Relaxed structures from a DFT study of MoO2Cl2 adsorbed on bare C54-TiSi2(001)

They can include metastable forms and reference structures, such as a clean host or a free molecule. Learned potentials proposed many of the starting structures, and made any amorphous part.

A slab (2 Cl, 1 Mo, 2 O, 64 Si and 32 Ti atoms), relaxed in optB88-vdW with the first 48 atoms held:
101
Lattice="12.6778 0 0 -1.7814 12.6219 0 0 0 27.2808" pbc="T T F"
Si 5.014 0.257 5.052
Ti 2.265 0.789 5.052
Si 12.195 1.321 5.052
Si 9.545 1.835 5.052
Ti 6.797 2.366 5.052
Si 4.05 2.899 5.052
Si 1.398 3.412 5.052
Ti 11.329 3.945 5.052
Si 8.581 4.476 5.052
Si 5.93 4.99 5.052
Ti 3.183 5.522 5.052
Si 0.434 6.054 5.052
Si 10.462 6.568 5.052
Ti 7.714 7.1 5.052
Si 4.966 7.632 5.052
Si 2.316 8.146 5.052
Ti -0.433 8.677 5.052
Si 9.498 9.21 5.052
Si 6.847 9.723 5.052
Ti 4.099 10.256 5.052
Si 1.351 10.787 5.052
Si -1.299 11.3 5.052
Ti 8.631 11.833 5.052
Si 5.883 12.365 5.052
Ti 0 0 7.201
Si 9.93 0.532 7.201
Si 7.279 1.046 7.201
Ti 4.532 1.578 7.201
Si 1.783 2.11 7.201
Si 11.811 2.623 7.201
Ti 9.063 3.156 7.201
Si 6.315 3.688 7.201
Si 3.665 4.201 7.201
Ti 0.916 4.733 7.201
Si 10.847 5.265 7.201
Si 8.196 5.779 7.201
Ti 5.448 6.311 7.201
Si 2.701 6.843 7.201
Si 0.049 7.357 7.201
Ti 9.98 7.889 7.201
Si 7.231 8.421 7.201
Si 4.581 8.934 7.201
Ti 1.834 9.466 7.201
Si -0.914 9.999 7.201
Si 9.113 10.512 7.201
Ti 6.364 11.045 7.201
Si 3.617 11.576 7.201
Si 0.966 12.089 7.201
Si 5.47 2.595 9.341
Si 9.966 4.23 9.327
Si 4.524 5.27 9.347
Si 6.375 7.368 9.348
Si 0.911 8.43 9.34
Ti 8.16 9.445 9.298
Si 10.021 11.495 9.321
Si 3.61 0.519 9.368
Si 0.876 1.078 9.411
Ti 10.848 1.599 9.399
Si 8.152 2.081 9.386
Ti 2.742 3.169 9.371
Si -0.005 3.694 9.393
Ti 7.254 4.727 9.424
Si 1.837 5.773 9.353
Ti 11.782 6.328 9.369
Si 9.04 6.889 9.374
Ti 3.639 7.888 9.396
Si 10.91 8.928 9.402
Si 5.41 10.012 9.359
Si 2.755 10.542 9.384
Ti 0.022 11.049 9.44
Si 7.293 12.031 9.414
Ti 4.569 12.611 9.397
Si 11.132 0.032 11.354
Si 10.391 3.129 11.423
Ti 5.003 3.923 11.445
Si 5.849 1.437 11.481
Si 3.237 1.752 11.452
Si 7.794 3.255 11.512
Si 2.229 4.598 11.487
Si -0.39 4.975 11.51
Ti 9.497 5.56 11.473
Si 6.728 6.192 11.483
Si 4.155 6.427 11.498
Ti 1.39 7.103 11.47
Si 11.261 7.681 11.536
Si 8.672 8.189 11.529
Ti 5.878 8.682 11.486
Si 3.162 9.333 11.482
Si 0.562 9.543 11.468
Si 7.768 10.588 11.532
Si 5.22 11.245 11.51
Si -0.455 12.506 11.527
Ti 8.72 0.787 11.638
Ti 10.449 10.321 11.598
Ti 0.466 2.365 11.684
Ti 2.282 11.862 11.666
O 10.345 0.553 12.993
Mo 12.274 0.306 13.386
O 0.186 2.065 13.547
Cl 2.196 11.83 13.945
Cl 10.712 10.596 14.06

A slab (64 Si and 32 Ti atoms), relaxed in vdW-DF2 with the first 48 atoms held:
96
Lattice="12.8861 0 0 -1.8106 12.8293 0 0 0 27.729" pbc="T T F"
Si 5.096 0.261 5.135
Ti 2.303 0.802 5.135
Si 12.396 1.342 5.135
Si 9.702 1.865 5.135
Ti 6.909 2.405 5.135
Si 4.116 2.946 5.135
Si 1.421 3.468 5.135
Ti 11.515 4.009 5.135
Si 8.722 4.55 5.135
Si 6.028 5.072 5.135
Ti 3.235 5.613 5.135
Si 0.442 6.154 5.135
Si 10.634 6.676 5.135
Ti 7.841 7.217 5.135
Si 5.048 7.757 5.135
Si 2.354 8.28 5.135
Ti -0.44 8.82 5.135
Si 9.654 9.361 5.135
Si 6.959 9.883 5.135
Ti 4.166 10.424 5.135
Si 1.373 10.964 5.135
Si -1.321 11.486 5.135
Ti 8.773 12.027 5.135
Si 5.979 12.568 5.135
Ti 0 0 7.319
Si 10.093 0.541 7.319
Si 7.399 1.063 7.319
Ti 4.606 1.604 7.319
Si 1.813 2.144 7.319
Si 12.005 2.666 7.319
Ti 9.212 3.207 7.319
Si 6.419 3.749 7.319
Si 3.725 4.27 7.319
Ti 0.931 4.811 7.319
Si 11.025 5.352 7.319
Si 8.331 5.873 7.319
Ti 5.538 6.415 7.319
Si 2.745 6.956 7.319
Si 0.05 7.478 7.319
Ti 10.144 8.019 7.319
Si 7.35 8.559 7.319
Si 4.656 9.081 7.319
Ti 1.864 9.622 7.319
Si -0.929 10.163 7.319
Si 9.262 10.685 7.319
Ti 6.469 11.226 7.319
Si 3.677 11.766 7.319
Si 0.982 12.288 7.319
Si 0.932 1.07 9.4
Si 3.62 0.614 9.534
Si 8.25 2.142 9.492
Si 5.639 2.652 9.541
Si 10.287 4.249 9.526
Ti 7.433 4.805 9.546
Si 4.71 5.34 9.474
Si 1.806 5.906 9.457
Si 9.248 6.98 9.465
Si 0.863 8.659 9.511
Si 11.088 9.063 9.484
Ti 8.269 9.629 9.523
Si 5.511 10.171 9.476
Si 2.764 10.64 9.549
Ti 0.002 11.244 9.53
Si 10.118 11.802 9.501
Si 7.405 12.28 9.495
Ti 6.426 0.003 9.551
Ti 11.031 1.608 9.616
Ti 2.774 3.258 9.559
Si -0.06 3.67 9.589
Si 6.424 7.395 9.558
Ti 3.679 7.997 9.551
Ti -0.854 6.362 9.656
Si 3.127 5.497 11.472
Ti 8.607 0.728 11.646
Ti 0.664 2.048 11.641
Si 9.226 3.212 11.56
Ti 5.229 4.102 11.61
Ti 9.647 5.695 11.595
Ti 1.276 7.289 11.633
Si 8.735 8.121 11.598
Ti 6.027 8.831 11.587
Ti 10.561 10.415 11.578
Si 4.986 11.266 11.646
Ti 2.316 12.104 11.602
Si 3.514 1.924 11.711
Si 0.698 4.643 11.747
Si 6.865 6.28 11.744
Si 3.2 9.415 11.684
Si 7.579 11.047 11.673
Si 5.951 1.583 11.778
Si 11.452 7.991 11.761
Si 0.56 9.842 11.817
Si 9.427 12.712 11.774
Si -0.288 11.974 12.161
Si 11.063 2.025 12.577
Si 11.965 6.003 12.825
